Relaxed structures: R-3m LaCuO2(01-12) on Pm-3m BaZrO3(100)

3 cells of LaCuO2(01-12) on 4 of BaZrO3(100), with [01-1-1] along [011]; the film is strained by +3.2% and −2.0% in the plane and −0.1% along its normal. The learned potential PET-MAD placed the film on the substrate, for up to three pairs of terminations. DFT then relaxed up to 6 Å on each side of the interface, with the rest of the substrate held and the rest of the film rigid, and the same atoms of each slab alone.

The interface (20 Ba, 18 Cu, 18 La, 96 O and 20 Zr atoms), relaxed in r2SCAN+rVV10:
172
Lattice="4.1947 4.1947 0 -8.3894 8.3894 0 0 0 50.4" pbc="T T F"
O 2.089 2.092 6.553
O -2.106 6.287 6.553
O 2.089 6.287 6.553
O -2.106 10.481 6.553
Ba -4.188 4.197 6.703
Ba 0.007 4.197 6.703
Ba -8.383 8.392 6.703
Ba -4.188 8.392 6.703
Zr -2.097 2.097 8.595
O -0.001 2.091 8.621
Zr 2.098 2.097 8.595
O -2.1 4.192 8.621
O 2.095 4.192 8.621
Zr -6.291 6.291 8.595
O -4.196 6.285 8.621
Zr -2.097 6.291 8.595
O -0.001 6.285 8.621
O -6.294 8.387 8.621
O -2.099 8.387 8.621
O -4.196 10.48 8.621
O 2.097 2.096 10.745
O -2.098 6.291 10.745
O 2.097 6.29 10.745
O -2.098 10.485 10.745
Ba 0 -0.001 10.768
Ba -4.195 4.194 10.768
Ba 0 4.194 10.768
Ba -4.194 8.389 10.768
Zr -2.097 2.097 12.835
O 0 2.097 12.835
Zr 2.097 2.097 12.835
O -2.097 4.195 12.835
O 2.097 4.195 12.835
Zr -6.292 6.292 12.835
O -4.195 6.292 12.835
Zr -2.097 6.292 12.835
O 0 6.292 12.835
O -6.292 8.389 12.835
O -2.097 8.389 12.835
O -4.195 10.487 12.835
Ba 0 0 14.932
O -2.097 2.097 14.932
O 2.097 2.097 14.932
Ba -4.195 4.195 14.932
Ba 0 4.195 14.932
O -6.292 6.292 14.932
O -2.097 6.292 14.932
Ba -4.195 8.389 14.932
Zr -2.097 2.097 17.03
O 0 2.097 17.03
Zr 2.097 2.097 17.03
O -2.097 4.195 17.03
O 2.097 4.195 17.03
Zr -6.292 6.292 17.03
O -4.195 6.292 17.03
Zr -2.097 6.292 17.03
O 0 6.292 17.03
O -6.292 8.389 17.03
O -2.097 8.389 17.03
O -4.195 10.487 17.03
Ba 0 0 19.127
O -2.097 2.097 19.127
O 2.097 2.097 19.127
Ba -4.195 4.195 19.127
Ba 0 4.195 19.127
O -6.292 6.292 19.127
O -2.097 6.292 19.127
Ba -4.195 8.389 19.127
O 0.007 6.3 21.098
Zr 2.105 2.106 21.202
O -2.086 4.184 21.242
O 2.088 4.186 21.174
Zr -6.301 6.301 21.234
Zr -2.085 6.293 21.177
Zr 2.084 6.277 21.233
O -6.296 8.406 21.242
O -2.102 8.39 21.185
O -4.206 10.493 21.159
O 0.002 2.091 21.321
O -4.188 6.286 21.276
O -1.838 6.304 23.254
Ba -0.011 8.376 23.274
Ba -4.188 8.459 23.345
O -2.249 10.47 23.305
Ba 0.016 4.169 23.357
O 1.911 6.16 23.352
O -6.17 10.601 23.385
Ba -4.193 12.576 23.426
O -4.165 6.299 24.972
O -2.122 4.219 25.12
O -0.017 2.088 25.237
Zr -2.129 6.308 25.189
O -2.13 8.357 25.19
O -6.291 8.376 25.255
Zr -2.107 2.198 25.428
Zr -6.169 6.283 25.376
Zr -6.307 10.439 25.364
O -4.191 10.358 25.642
O 2.074 4.175 25.708
O -0.099 6.401 25.71
O -5.627 5.71 27.387
O -2.2 2.525 27.519
Cu -4.173 6.53 28.049
Cu -1.117 3.812 28.148
La -0.359 7.363 28.053
La -3.704 9.753 28.082
O -3.887 12.006 28.103
La 2.361 4.414 28.203
Cu -7.005 9.128 28.428
O -2.731 7.421 28.623
O -0.03 5.087 28.747
O -5.927 10.475 28.727
O -0.46 7.351 30.451
O -3.326 9.957 30.468
O 2.32 4.455 30.611
Cu -3.476 4.289 31.149
Cu -6.335 6.971 31.11
La -2.802 7.701 31.123
Cu -0.698 1.454 31.222
La 0.014 4.985 31.152
La -5.614 10.524 31.186
O 0.469 2.651 31.834
O -2.291 5.431 31.829
O -5.164 8.149 31.801
O 0.104 5.057 33.573
O -2.692 7.854 33.573
O -5.489 10.65 33.573
La 0.592 2.73 34.239
La -2.205 5.526 34.239
Cu 1.29 6.224 34.239
La -5.001 8.322 34.239
Cu -1.506 9.02 34.239
Cu -4.302 11.817 34.239
O -1.721 3.201 34.901
O -4.517 5.997 34.901
O -7.314 8.793 34.901
O 0.662 2.819 36.659
O -2.134 5.615 36.659
O -4.931 8.412 36.659
La -1.647 3.288 37.324
Cu 1.848 3.985 37.325
La -4.444 6.084 37.324
Cu -0.948 6.782 37.325
La -7.24 8.88 37.324
Cu -3.745 9.578 37.325
O 3.032 5.157 37.987
O 0.236 7.953 37.987
O -2.561 10.75 37.987
O -1.571 3.359 39.732
O -4.367 6.156 39.732
O -7.164 8.952 39.732
Cu -0.394 4.532 40.407
La 3.116 5.247 40.407
Cu -3.191 7.329 40.407
La 0.32 8.043 40.407
Cu -5.987 10.126 40.407
La -2.477 10.84 40.407
O 0.785 5.709 41.083
O -2.011 8.505 41.083
O -4.808 11.302 41.083
O -0.995 1.137 42.779
O -3.791 3.933 42.779
O -6.588 6.729 42.779
Cu 0.217 2.345 43.302
Cu -2.58 5.141 43.302
Cu -5.376 7.938 43.302
La 0.813 5.734 43.413
La -1.983 8.531 43.413
La -4.779 11.327 43.413
O 1.403 3.525 43.904
O -1.394 6.321 43.904
O -4.19 9.118 43.904

The strained slab of R-3m LaCuO2(01-12) alone (18 Cu, 18 La and 36 O atoms), relaxed in r2SCAN+rVV10:
72
Lattice="4.1947 4.1947 0 -8.3894 8.3894 0 0 0 30.24" pbc="T T F"
O 1.681 6.614 6.953
O -1.116 9.41 6.952
O -3.911 12.207 6.952
La 2.273 4.411 7.485
La -0.525 7.206 7.484
La -3.32 10.004 7.484
Cu -1.334 3.6 7.559
Cu -4.131 6.396 7.559
Cu -6.927 9.194 7.559
O -0.131 4.804 8.094
O -2.928 7.6 8.094
O -5.725 10.398 8.094
O 2.307 4.444 9.811
O -0.49 7.241 9.81
O -3.286 10.037 9.81
Cu -0.714 1.424 10.481
Cu -3.51 4.221 10.48
La -0.038 4.895 10.486
Cu -6.306 7.017 10.48
La -2.834 7.693 10.486
La -5.63 10.489 10.486
O 0.454 2.591 11.161
O -2.343 5.387 11.161
O -5.139 8.184 11.161
O 0.067 5.008 12.916
O -2.73 7.804 12.916
O -5.526 10.601 12.916
La 0.554 2.68 13.581
La -2.243 5.477 13.581
Cu 1.253 6.175 13.582
La -5.039 8.273 13.581
Cu -1.544 8.971 13.582
Cu -4.34 11.768 13.582
O -1.758 3.151 14.244
O -4.555 5.948 14.244
O -7.351 8.744 14.244
O 0.625 2.769 16.002
O -2.172 5.566 16.002
O -4.968 8.362 16.002
La -1.685 3.238 16.667
Cu 1.811 3.936 16.667
La -4.481 6.035 16.667
Cu -0.986 6.733 16.667
La -7.278 8.831 16.667
Cu -3.782 9.529 16.667
O 2.994 5.108 17.329
O 0.198 7.904 17.329
O -2.599 10.701 17.329
O -1.609 3.31 19.074
O -4.405 6.106 19.074
O -7.201 8.903 19.074
Cu -0.432 4.483 19.75
La 3.079 5.197 19.749
Cu -3.229 7.28 19.75
La 0.282 7.994 19.749
Cu -6.025 10.076 19.75
La -2.514 10.79 19.749
O 0.747 5.66 20.426
O -2.049 8.456 20.426
O -4.845 11.253 20.426
O -1.033 1.087 22.122
O -3.829 3.884 22.122
O -6.626 6.68 22.122
Cu 0.179 2.296 22.644
Cu -2.617 5.092 22.644
Cu -5.414 7.889 22.644
La 0.776 5.685 22.755
La -2.021 8.481 22.755
La -4.817 11.278 22.755
O 1.365 3.475 23.247
O -1.431 6.272 23.247
O -4.228 9.068 23.247

The interface (20 Ba, 18 Cu, 18 La, 96 O and 20 Zr atoms), relaxed in r2SCAN+rVV10:
172
Lattice="4.1947 4.1947 0 -8.3894 8.3894 0 0 0 50.4" pbc="T T F"
O 0.002 2.095 6.635
O -2.094 4.192 6.636
O 2.101 4.192 6.636
O -4.192 6.289 6.635
O 0.002 6.289 6.635
O -6.289 8.387 6.636
O -2.094 8.387 6.636
O -4.192 10.484 6.635
Zr -2.099 6.288 6.663
Zr 2.095 6.288 6.663
Zr -6.294 10.483 6.663
Zr -2.099 10.483 6.663
O -2.095 2.096 8.646
Ba -0.002 4.192 8.57
Ba 4.193 4.192 8.57
O -6.29 6.29 8.646
O -2.095 6.29 8.646
Ba -4.197 8.387 8.57
Ba -0.002 8.387 8.57
O -6.29 10.485 8.646
O 0.001 2.095 10.757
Zr 2.095 2.096 10.766
O -2.094 4.194 10.758
O 2.1 4.194 10.758
O -4.193 6.289 10.757
Zr -2.1 6.291 10.766
O 0.001 6.289 10.757
Zr 2.095 6.291 10.766
O -6.289 8.388 10.758
O -2.094 8.388 10.758
O -4.193 10.484 10.757
Zr -2.1 10.486 10.766
Ba 0 0 12.841
O -2.097 2.097 12.841
O 2.097 2.097 12.841
Ba -4.195 4.195 12.841
Ba 0 4.195 12.841
O -6.292 6.292 12.841
O -2.097 6.292 12.841
Ba -4.195 8.389 12.841
Zr -2.097 2.097 14.938
O 0 2.097 14.938
Zr 2.097 2.097 14.938
O -2.097 4.195 14.938
O 2.097 4.195 14.938
Zr -6.292 6.292 14.938
O -4.195 6.292 14.938
Zr -2.097 6.292 14.938
O 0 6.292 14.938
O -6.292 8.389 14.938
O -2.097 8.389 14.938
O -4.195 10.487 14.938
Ba 0 0 17.036
O -2.097 2.097 17.036
O 2.097 2.097 17.036
Ba -4.195 4.195 17.036
Ba 0 4.195 17.036
O -6.292 6.292 17.036
O -2.097 6.292 17.036
Ba -4.195 8.389 17.036
Zr -2.097 2.097 19.133
O 0 2.097 19.133
Zr 2.097 2.097 19.133
O -2.097 4.195 19.133
O 2.097 4.195 19.133
Zr -6.292 6.292 19.133
O -4.195 6.292 19.133
Zr -2.097 6.292 19.133
O 0 6.292 19.133
O -6.292 8.389 19.133
O -2.097 8.389 19.133
O -4.195 10.487 19.133
Ba 0.012 0.012 21.164
O 2.03 2.031 21.173
O -2.109 2.192 21.229
Ba -4.185 4.205 21.214
Ba -0.007 4.184 21.2
O -6.198 6.282 21.228
Ba -4.205 8.382 21.2
O -2.132 6.257 21.287
O 2.092 4.196 23.085
O -4.194 10.483 23.084
O -0.002 2.149 23.305
Zr 2.121 2.12 23.285
O 0.008 6.304 23.338
O -6.24 8.387 23.305
O -2.087 8.397 23.336
Zr -2.055 6.335 23.425
Zr 2.088 6.261 23.36
Zr -2.129 10.478 23.359
O -2.075 4.204 23.542
O -4.186 6.314 23.54
Ba 0.023 0.023 25.08
O 2.228 2.229 25.303
Ba 0.024 4.109 25.27
Ba -4.278 8.412 25.27
Ba -4.07 4.322 25.366
O 2.112 5.851 25.39
O -2.539 10.501 25.388
O -1.925 6.47 25.565
O 0.21 0.213 27.638
O 1.036 7.187 27.723
O -1.207 9.428 27.724
La -1.261 7.132 28.005
Cu 1.42 1.423 28.116
La 2.119 5.013 28.076
La -3.381 10.511 28.076
Cu -1.779 3.947 28.269
Cu -4.447 6.614 28.27
O -0.303 4.894 28.594
O -3.499 8.089 28.595
O 2.619 2.623 28.656
O 2.028 4.929 30.43
O -0.881 7.513 30.384
O -3.464 10.421 30.43
La 2.562 2.566 31.038
Cu -3.863 4.53 30.994
Cu -0.966 1.869 31.092
La -0.309 5.266 31.069
Cu -6.525 7.428 31.092
La -3.127 8.083 31.069
O 0.251 2.994 31.739
O -2.692 5.7 31.709
O -5.4 8.644 31.739
O 2.617 2.63 33.481
O -0.179 5.427 33.481
O -2.976 8.223 33.481
La 0.308 3.099 34.146
La -2.489 5.896 34.146
Cu 1.007 6.594 34.146
La -5.285 8.692 34.146
Cu -1.79 9.39 34.146
Cu -4.586 12.187 34.146
O -2.004 3.57 34.808
O -4.801 6.367 34.808
O -7.597 9.163 34.808
O 0.379 3.188 36.566
O -2.418 5.985 36.566
O -5.214 8.781 36.566
La -1.931 3.657 37.231
Cu 1.565 4.355 37.232
La -4.727 6.454 37.231
Cu -1.232 7.152 37.232
La -7.524 9.25 37.231
Cu -4.028 9.948 37.232
O 2.748 5.526 37.894
O -0.048 8.323 37.894
O -2.845 11.119 37.894
O -1.855 3.729 39.639
O -4.651 6.525 39.639
O -7.447 9.322 39.639
La -1.362 1.422 40.314
La -4.159 4.218 40.314
Cu -0.678 4.902 40.314
La -6.955 7.014 40.314
Cu -3.475 7.699 40.314
Cu -6.271 10.495 40.314
O 0.502 6.079 40.991
O -2.295 8.875 40.991
O -5.091 11.672 40.991
O -1.279 1.506 42.687
O -4.075 4.303 42.687
O -6.872 7.099 42.687
Cu -0.067 2.715 43.209
Cu -2.863 5.511 43.209
Cu -5.66 8.308 43.209
La 0.53 6.104 43.32
La -2.267 8.9 43.32
La -5.063 11.697 43.32
O 1.119 3.894 43.811
O -1.677 6.691 43.811
O -4.474 9.487 43.811
